Relaxed crystal structures

Ba2Mg4BiSb3 (P-3m1), relaxed in r2SCAN:
{"group": "P-3m1", "cell": {"a": 9.628, "c": 8.219}, "sites": [["Ba", "1a", 0, 0, 0], ["Ba", "3e", 0.5, 0, 0], ["Mg", "6i", 0.1649, 0.8351, 0.622], ["Mg", "2d", "1/3", "2/3", 0.3743], ["Sb", "6i", 0.1665, 0.8335, 0.269], ["Bi", "2d", "1/3", "2/3", 0.7332]]}

BaSrBiInO6 (P21), relaxed in r2SCAN:
{"group": "P2_1", "cell": {"a": 5.926, "b": 5.93, "c": 8.378, "beta": 90.03}, "sites": [["In", "2a", 0.7492, 0.5, 0.7539], ["Bi", "2a", 0.249, -0.0012, 0.7554], ["Sr", "2a", 0.7468, 0.0316, -0.0006], ["Ba", "2a", 0.7564, 0.9793, 0.5], ["O", "2a", 0.8279, 0.4738, 0.0022], ["O", "2a", 0.6956, 0.5029, 0.4954], ["O", "2a", 0.4643, 0.276, 0.7948], ["O", "2a", 0.0359, 0.7187, 0.7235], ["O", "2a", 0.9705, 0.2131, 0.7248], ["O", "2a", 0.5271, 0.7825, 0.7943]]}

BaSrBiAlO6 (F-43m), relaxed in r2SCAN:
{"group": "F-43m", "cell": {"a": 8.04}, "sites": [["Ba", "4c", 0.25, 0.25, 0.25], ["Sr", "4d", 0.75, 0.75, 0.75], ["Al", "4a", 0, 0, 0], ["Bi", "4b", 0.5, 0.5, 0.5], ["O", "24f", 0.2402, 0, 0]]}

BaSrBiAlO6 (I-4), relaxed in r2SCAN:
{"group": "I-4", "cell": {"a": 5.668, "c": 8.095}, "sites": [["Al", "2a", 0, 0, 0], ["Bi", "2b", 0, 0, 0.5], ["Ba", "2c", 0, 0.5, 0.25], ["Sr", "2d", 0, 0.5, 0.75], ["O", "4e", 0, 0, 0.2408], ["O", "8g", 0.2639, 0.2155, 0.0073]]}

BaSrMg4BiAs3 (C2/m), relaxed in r2SCAN:
{"group": "C2/m", "cell": {"a": 15.765, "b": 9.122, "c": 7.744, "beta": 89.84}, "sites": [["Sr", "2a", 0, 0, 0], ["Sr", "2b", 0, 0.5, 0], ["Ba", "4e", 0.25, 0.25, 0], ["As", "8j", 0.081, 0.2474, 0.2641], ["As", "4i", 0.8355, 0, 0.2728], ["Bi", "4i", 0.3365, 0, 0.2706], ["Mg", "8j", 0.0793, 0.2376, 0.6191], ["Mg", "4i", 0.8407, 0, 0.6252], ["Mg", "4i", 0.3353, 0, 0.6414]]}

Ba7SrBi4Al4O24 (P-43m), relaxed in r2SCAN:
{"group": "P-43m", "cell": {"a": 8.105}, "sites": [["Sr", "1a", 0, 0, 0], ["Ba", "1b", 0.5, 0.5, 0.5], ["Ba", "3c", 0, 0.5, 0.5], ["Ba", "3d", 0.5, 0, 0], ["Al", "4e", 0.2485, 0.2485, 0.2485], ["Bi", "4e", 0.7507, 0.7507, 0.7507], ["O", "12i", 0.2467, 0.2467, 0.0095], ["O", "12i", 0.2493, 0.2493, 0.4902]]}

Ba15SrBi8Al8O48 (F-43m), relaxed in r2SCANh:
{"group": "F-43m", "cell": {"a": 16.173}, "sites": [["Sr", "4a", 0, 0, 0], ["Ba", "4b", 0.5, 0.5, 0.5], ["Ba", "4c", 0.25, 0.25, 0.25], ["Ba", "4d", 0.75, 0.75, 0.75], ["Ba", "24f", 0.2496, 0, 0], ["Ba", "24g", 0, 0.25, 0.25], ["Al", "16e", 0.1243, 0.1243, 0.1243], ["Al", "16e", 0.6249, 0.6249, 0.6249], ["Bi", "16e", 0.375, 0.375, 0.375], ["Bi", "16e", 0.8754, 0.8754, 0.8754], ["O", "48h", 0.1233, 0.1233, 0.0044], ["O", "48h", 0.1248, 0.1248, 0.2453], ["O", "48h", 0.625, 0.625, 0.5045], ["O", "48h", 0.6248, 0.6248, 0.7457]]}

Ba15SrBi8Al8O48 (F-43m), relaxed in r2SCAN:
{"group": "F-43m", "cell": {"a": 16.233}, "sites": [["Sr", "4a", 0, 0, 0], ["Ba", "4b", 0.5, 0.5, 0.5], ["Ba", "4c", 0.25, 0.25, 0.25], ["Ba", "4d", 0.75, 0.75, 0.75], ["Ba", "24f", 0.2495, 0, 0], ["Ba", "24g", 0, 0.25, 0.25], ["Al", "16e", 0.1243, 0.1243, 0.1243], ["Al", "16e", 0.6249, 0.6249, 0.6249], ["Bi", "16e", 0.375, 0.375, 0.375], ["Bi", "16e", 0.8754, 0.8754, 0.8754], ["O", "48h", 0.1233, 0.1233, 0.0047], ["O", "48h", 0.1248, 0.1248, 0.245], ["O", "48h", 0.625, 0.625, 0.5049], ["O", "48h", 0.6248, 0.6248, 0.7453]]}

Ba15SrBi8Al8O48 (R3m), relaxed in r2SCAN:
{"group": "R3m", "cell": {"a": 11.59, "c": 28.538}, "sites": [["Al", "3a", 0, 0, 0.035], ["Sr", "3a", 0, 0, 0.1309], ["Ba", "3a", 0, 0, 0.2521], ["Ba", "3a", 0, 0, 0.4979], ["Ba", "3a", 0, 0, 0.7498], ["Ba", "9b", 0.1704, 0.8296, 0.0813], ["Ba", "9b", 0.8366, 0.1634, 0.9151], ["Ba", "9b", 0.8302, 0.1698, 0.1665], ["Ba", "9b", 0.1647, 0.8353, 0.3321], ["Al", "9b", 0.1648, 0.8352, 0.9564], ["Al", "3a", 0, 0, 0.624], ["Al", "9b", 0.8318, 0.1682, 0.7925], ["Bi", "3a", 0, 0, 0.3739], ["Bi", "9b", 0.172, 0.828, 0.2097], ["Bi", "3a", 0, 0, 0.8748], ["Bi", "9b", 0.8306, 0.1694, 0.0358], ["O", "9b", 0.9244, 0.0756, 0.0662], ["O", "9b", 0.0889, 0.9111, 0.9132], ["O", "18c", 0.7427, 0.9936, 0.9948], ["O", "9b", 0.0948, 0.9052, 0.1666], ["O", "9b", 0.2477, 0.7523, 0.9976], ["O", "18c", 0.586, 0.6729, 0.9173], ["O", "9b", 0.9219, 0.0781, 0.5845], ["O", "9b", 0.7533, 0.2467, 0.7504], ["O", "18c", 0.4139, 0.3237, 0.8309], ["O", "9b", 0.0781, 0.9219, 0.6626], ["O", "9b", 0.9145, 0.0855, 0.8292], ["O", "18c", 0.2541, 0.001, 0.7497]]}

Ba2BiAlO6 (R-3m), relaxed in r2SCAN:
{"group": "R-3m", "cell": {"a": 5.811, "c": 29.238}, "sites": [["Ba", "6c", 0, 0, 0.1239], ["Ba", "6c", 0, 0, 0.2841], ["Al", "6c", 0, 0, 0.4062], ["Bi", "3a", 0, 0, 0], ["Bi", "3b", 0, 0, 0.5], ["O", "18h", 0.1528, 0.8472, 0.4521], ["O", "18h", 0.1629, 0.8371, 0.6253]]}
